Relaxed structures from a DFT study of CH3N(CH3)CH2CHN(CH3)CH3 adsorbed on Al/Ni-terminated NiAl(110)

They can include metastable forms and reference structures, such as a clean host or a free molecule. Learned potentials proposed many of the starting structures, and made any amorphous part.

A slab (Al32C6H15N2Ni32), relaxed in rev-vdW-DF2 with the first 32 atoms held:
87
Lattice="9.9787 0 0 -3.3262 9.408 0 0 0 22.5" pbc="T T F"
Ni 0 0 6
Al 2.495 0 6
Ni 4.989 0 6
Al 7.484 0 6
Al -0.832 2.352 6
Ni 1.663 2.352 6
Al 4.158 2.352 6
Ni 6.652 2.352 6
Ni -1.663 4.704 6
Al 0.832 4.704 6
Ni 3.326 4.704 6
Al 5.821 4.704 6
Al -2.495 7.056 6
Ni 0 7.056 6
Al 2.495 7.056 6
Ni 4.989 7.056 6
Al 0.832 1.176 8.037
Ni 3.326 1.176 8.037
Al 5.821 1.176 8.037
Ni 8.316 1.176 8.037
Ni 0 3.528 8.037
Al 2.495 3.528 8.037
Ni 4.989 3.528 8.037
Al 7.484 3.528 8.037
Al -0.832 5.88 8.037
Ni 1.663 5.88 8.037
Al 4.158 5.88 8.037
Ni 6.653 5.88 8.037
Ni -1.663 8.232 8.037
Al 0.832 8.232 8.037
Ni 3.326 8.232 8.037
Al 5.821 8.232 8.037
Ni 4.979 0.005 10.026
Ni 6.636 2.324 10.005
Al 4.141 2.353 10.046
Ni 3.338 4.717 10.012
Al 5.827 4.699 10.043
Al 2.513 7.073 10.028
Ni 5.013 7.051 10.027
Al 4.152 9.388 10.031
Ni 0.005 0.016 10.056
Ni 1.613 2.329 10.097
Al 9.14 2.357 10.062
Ni -1.629 4.735 10.086
Al 0.831 4.694 10.085
Ni 0.009 7.044 10.057
Al -2.48 7.066 10.057
Al -0.837 9.406 10.061
Ni 8.279 1.116 11.932
Ni 1.733 5.939 11.93
Ni 3.314 1.18 11.976
Ni 4.984 3.516 11.979
Al 7.442 3.494 12.033
Ni 6.684 5.869 11.961
Ni -1.652 8.242 12.002
Ni 3.338 8.229 11.978
Ni -0.023 3.496 12.072
Al 2.516 3.551 12.072
Al 5.84 8.209 12.139
Al 0.836 8.251 12.144
Al 5.81 1.167 12.161
Al 4.194 5.88 12.151
Al -0.807 5.889 12.347
Al 0.829 1.181 12.4
C -0.395 3.733 14.036
H 8.606 3.308 14.317
H 1.53 5.653 14.339
N -0.548 5.22 14.367
H 8.569 1.209 14.587
N 0.694 1.54 14.61
H 1.657 3.4 14.697
H 7.354 5.091 14.759
H 2.792 1.425 14.87
C 0.647 3.005 14.892
C 0.649 5.83 14.979
H 0.498 6.918 15.041
H 6.225 9.204 15.009
C 9.46 0.883 15.143
H -1.404 9.295 15.062
C -1.712 5.464 15.247
C 1.882 0.963 15.279
H -1.826 6.549 15.393
H 0.451 3.115 15.983
H 0.829 5.432 15.994
H 9.344 1.112 16.22
H -1.576 4.969 16.225
H 1.829 1.126 16.372

A slab (Al32C6H15N2Ni32), relaxed in rev-vdW-DF2 with the first 32 atoms held:
87
Lattice="9.9787 0 0 -3.3262 9.408 0 0 0 22.5" pbc="T T F"
Ni 0 0 6
Al 2.495 0 6
Ni 4.989 0 6
Al 7.484 0 6
Al -0.832 2.352 6
Ni 1.663 2.352 6
Al 4.158 2.352 6
Ni 6.652 2.352 6
Ni -1.663 4.704 6
Al 0.832 4.704 6
Ni 3.326 4.704 6
Al 5.821 4.704 6
Al -2.495 7.056 6
Ni 0 7.056 6
Al 2.495 7.056 6
Ni 4.989 7.056 6
Al 0.832 1.176 8.037
Ni 3.326 1.176 8.037
Al 5.821 1.176 8.037
Ni 8.316 1.176 8.037
Ni 0 3.528 8.037
Al 2.495 3.528 8.037
Ni 4.989 3.528 8.037
Al 7.484 3.528 8.037
Al -0.832 5.88 8.037
Ni 1.663 5.88 8.037
Al 4.158 5.88 8.037
Ni 6.653 5.88 8.037
Ni -1.663 8.232 8.037
Al 0.832 8.232 8.037
Ni 3.326 8.232 8.037
Al 5.821 8.232 8.037
Ni 4.99 0.01 10.014
Ni 1.667 2.357 10.016
Al 0.833 4.712 10.019
Al 5.821 4.704 10.047
Ni -0.013 7.069 10.011
Ni -3.318 9.395 10.024
Al 4.164 9.407 10.022
Al 2.496 0.008 10.056
Al -0.818 2.337 10.054
Al 4.159 2.36 10.054
Ni 6.668 2.388 10.079
Ni 3.351 4.736 10.071
Ni 8.285 4.671 10.081
Ni 4.977 7.013 10.085
Al 7.461 7.028 10.106
Al 2.484 7.067 10.052
Ni 0.051 3.547 11.939
Ni 3.322 8.278 11.944
Ni 8.323 1.123 11.961
Ni 3.33 1.189 11.988
Ni 4.965 3.54 11.979
Ni 1.624 5.889 11.953
Ni -1.639 8.27 11.986
Al 5.813 1.172 12.1
Al 2.484 3.528 12.103
Ni 6.521 5.717 12.117
Al -0.841 5.911 12.059
Al 5.85 8.216 12.103
Al 0.831 1.187 12.163
Al 0.835 8.242 12.151
Al 7.624 3.451 12.285
Al 4.044 5.975 12.356
H 5.301 3.913 13.819
C 6.114 4.696 13.872
N 7.288 3.861 14.321
H -1.486 5.596 14.491
N 4.17 5.988 14.613
H 6.127 2.128 14.695
H 4.413 8.091 14.731
H 2.245 5.159 14.849
H 3.559 3.961 14.867
C 5.589 5.679 14.925
H 6.16 6.619 14.911
H 2.744 7.513 14.921
H -0.698 4.069 14.99
C -1.64 4.637 15.007
C 6.915 2.719 15.183
C 3.27 4.968 15.198
C 3.792 7.301 15.175
H 7.797 2.075 15.319
H 5.641 5.263 15.956
H 8.047 4.844 16.052
H 6.557 3.067 16.168
H 3.309 5.017 16.302
H 3.918 7.294 16.274

A slab (Al32C6H15N2Ni32), relaxed in rev-vdW-DF2 with the first 32 atoms held:
87
Lattice="9.9787 0 0 -3.3262 9.408 0 0 0 22.5" pbc="T T F"
Ni 0 0 6
Al 2.495 0 6
Ni 4.989 0 6
Al 7.484 0 6
Al -0.832 2.352 6
Ni 1.663 2.352 6
Al 4.158 2.352 6
Ni 6.652 2.352 6
Ni -1.663 4.704 6
Al 0.832 4.704 6
Ni 3.326 4.704 6
Al 5.821 4.704 6
Al -2.495 7.056 6
Ni 0 7.056 6
Al 2.495 7.056 6
Ni 4.989 7.056 6
Al 0.832 1.176 8.037
Ni 3.326 1.176 8.037
Al 5.821 1.176 8.037
Ni 8.316 1.176 8.037
Ni 0 3.528 8.037
Al 2.495 3.528 8.037
Ni 4.989 3.528 8.037
Al 7.484 3.528 8.037
Al -0.832 5.88 8.037
Ni 1.663 5.88 8.037
Al 4.158 5.88 8.037
Ni 6.653 5.88 8.037
Ni -1.663 8.232 8.037
Al 0.832 8.232 8.037
Ni 3.326 8.232 8.037
Al 5.821 8.232 8.037
Al 7.473 0.013 10.044
Ni 9.97 0.013 10.025
Ni 0.002 7.039 10.032
Al 2.493 7.045 10.045
Al -2.482 7.078 10.026
Ni 5.003 7.078 10.006
Al -0.844 9.395 10.036
Ni 1.643 9.387 10.006
Al -0.826 2.366 10.056
Ni 1.676 2.356 10.057
Al 4.165 2.355 10.085
Ni 6.669 2.409 10.102
Al 0.827 4.691 10.055
Ni 3.312 4.656 10.081
Al 5.81 4.707 10.068
Ni 8.301 4.705 10.055
Ni 6.693 5.958 11.921
Ni 3.285 1.111 11.951
Al 5.784 1.145 12.041
Ni 8.308 1.196 11.958
Ni 0.012 3.531 12.003
Ni 1.659 5.845 11.969
Al 4.155 5.926 12.036
Ni -1.667 8.228 11.982
Ni 3.317 8.235 11.972
Al 0.811 1.172 12.136
Ni 4.995 3.577 12.085
Al -0.82 5.875 12.157
Al 0.831 8.209 12.16
Al 5.81 8.254 12.16
Al 2.517 3.501 12.41
Al 7.493 3.534 12.372
C 5.303 3.792 14.059
H 5.199 4.855 14.321
N 6.772 3.507 14.395
H 6.545 1.39 14.526
N 2.888 3.456 14.63
H 4.327 1.941 14.67
H 7.219 5.55 14.71
H 3.297 5.547 14.757
H 2.131 1.494 14.867
C 4.289 3.017 14.904
H 0.925 2.799 15.043
H 1.601 5.095 14.964
H 8.098 2.023 15.082
C 7.015 2.218 15.075
C 7.343 4.587 15.228
C 2.632 4.796 15.201
C 1.958 2.501 15.272
H -1.558 4.404 15.366
H 4.46 3.141 15.997
H 6.635 2.236 16.111
H 6.846 4.625 16.214
H 2.779 4.776 16.298
H 2.109 2.493 16.368

A slab (Al32C6H15N2Ni32), relaxed in rev-vdW-DF2 with the first 32 atoms held:
87
Lattice="9.9787 0 0 -3.3262 9.408 0 0 0 22.5" pbc="T T F"
Ni 0 0 6
Al 2.495 0 6
Ni 4.989 0 6
Al 7.484 0 6
Al -0.832 2.352 6
Ni 1.663 2.352 6
Al 4.158 2.352 6
Ni 6.652 2.352 6
Ni -1.663 4.704 6
Al 0.832 4.704 6
Ni 3.326 4.704 6
Al 5.821 4.704 6
Al -2.495 7.056 6
Ni 0 7.056 6
Al 2.495 7.056 6
Ni 4.989 7.056 6
Al 0.832 1.176 8.037
Ni 3.326 1.176 8.037
Al 5.821 1.176 8.037
Ni 8.316 1.176 8.037
Ni 0 3.528 8.037
Al 2.495 3.528 8.037
Ni 4.989 3.528 8.037
Al 7.484 3.528 8.037
Al -0.832 5.88 8.037
Ni 1.663 5.88 8.037
Al 4.158 5.88 8.037
Ni 6.653 5.88 8.037
Ni -1.663 8.232 8.037
Al 0.832 8.232 8.037
Ni 3.326 8.232 8.037
Al 5.821 8.232 8.037
Al 2.486 0.002 10.03
Ni 9.966 0.007 10.017
Al 4.159 2.343 10.046
Ni 6.659 2.329 10.004
Al 5.825 4.695 10.022
Al -2.497 7.067 10.048
Al 2.506 7.064 10.028
Ni 4.992 7.051 10.016
Ni 1.657 9.399 10.018
Al 4.155 9.398 10.05
Al -0.813 2.38 10.105
Ni 1.668 2.393 10.099
Ni -1.624 4.738 10.103
Al 0.827 4.694 10.094
Ni 3.309 4.683 10.054
Ni -0.004 7.036 10.056
Ni 3.326 1.15 11.948
Ni 5.003 3.515 11.942
Ni 1.713 5.93 11.933
Ni 6.633 5.869 11.93
Ni 8.283 1.125 11.977
Al 7.471 3.482 12.05
Ni 3.325 8.223 11.982
Ni -1.667 8.255 11.963
Al 0.803 1.168 12.088
Al 4.173 5.882 12.107
Al 0.834 8.239 12.124
Al 5.808 1.166 12.157
Ni 0.069 3.634 12.195
Al 5.826 8.216 12.163
Al -0.884 5.923 12.325
Al 2.549 3.486 12.352
C 0.09 4.259 14.17
N -0.815 5.491 14.366
N 2.451 3.474 14.533
H 7.475 4.207 14.5
H 1.873 5.455 14.479
H 1.078 1.858 14.692
H -0.42 3.432 14.689
H 0.645 7.012 14.729
H 2.798 1.407 14.8
H 4.513 3.135 14.841
C 1.441 4.508 14.841
H 4.041 4.853 14.799
H 7.164 5.905 14.921
C 7.895 5.087 15.005
C 2.055 2.163 15.091
C 3.742 3.855 15.15
H -1.034 7.437 15.099
C -0.289 6.63 15.159
H 1.346 4.568 15.948
H 8.076 4.838 16.068
H 1.993 2.232 16.194
H -0.135 6.35 16.215
H 3.648 3.864 16.251

A slab (Al32C6H15N2Ni32), relaxed in rev-vdW-DF2 with the first 32 atoms held:
87
Lattice="9.9787 0 0 -3.3262 9.408 0 0 0 22.5" pbc="T T F"
Ni 0 0 6
Al 2.495 0 6
Ni 4.989 0 6
Al 7.484 0 6
Al -0.832 2.352 6
Ni 1.663 2.352 6
Al 4.158 2.352 6
Ni 6.652 2.352 6
Ni -1.663 4.704 6
Al 0.832 4.704 6
Ni 3.326 4.704 6
Al 5.821 4.704 6
Al -2.495 7.056 6
Ni 0 7.056 6
Al 2.495 7.056 6
Ni 4.989 7.056 6
Al 0.832 1.176 8.037
Ni 3.326 1.176 8.037
Al 5.821 1.176 8.037
Ni 8.316 1.176 8.037
Ni 0 3.528 8.037
Al 2.495 3.528 8.037
Ni 4.989 3.528 8.037
Al 7.484 3.528 8.037
Al -0.832 5.88 8.037
Ni 1.663 5.88 8.037
Al 4.158 5.88 8.037
Ni 6.653 5.88 8.037
Ni -1.663 8.232 8.037
Al 0.832 8.232 8.037
Ni 3.326 8.232 8.037
Al 5.821 8.232 8.037
Al 2.491 0.014 10.045
Ni 4.99 0 10.017
Al 4.16 2.345 10.047
Ni 3.325 4.707 10.037
Al 5.82 4.694 10.044
Ni 4.993 7.049 10.02
Al -2.493 7.065 10.034
Ni 0.019 7.069 10.017
Al 4.15 9.39 10.031
Ni 6.649 9.407 10.021
Ni 6.669 2.35 10.056
Al -0.825 2.369 10.108
Ni 1.632 2.381 10.054
Al 0.839 4.725 10.101
Ni 8.305 4.671 10.067
Al 2.488 7.03 10.107
Ni 8.291 1.097 11.946
Ni 6.67 5.87 11.941
Ni 3.322 1.171 11.984
Ni 5.002 3.525 11.975
Al -0.846 5.919 12.014
Ni -1.648 8.237 11.977
Ni 3.349 8.245 11.989
Al 0.827 1.155 12.119
Al 5.807 1.17 12.147
Al 2.536 3.5 12.078
Ni 0.029 3.578 12.145
Al 4.2 5.886 12.128
Al 0.843 8.259 12.105
Ni 1.686 5.878 12.172
Al 5.841 8.206 12.156
Al 7.482 3.501 12.321
C -0.456 3.9 14.105
N 8.034 3.586 14.344
H 8.438 1.512 14.472
H -0.657 6.044 14.513
H 0.087 3.065 14.574
N 1.372 5.597 14.551
H 7.266 5.563 14.579
H 2.172 3.628 14.675
C -0.023 5.189 14.813
H 0.886 7.637 14.842
C 7.908 2.29 15.044
H 3.336 4.942 14.962
H 2.622 7.249 14.955
H 6.846 2.008 15.103
H 6.197 4.252 15.092
C 2.301 4.618 15.137
C 7.243 4.591 15.093
C 1.612 6.895 15.206
H -0.141 5.085 15.918
H 8.331 2.366 16.062
H 7.596 4.691 16.133
H 2.127 4.523 16.23
H 1.51 6.806 16.308
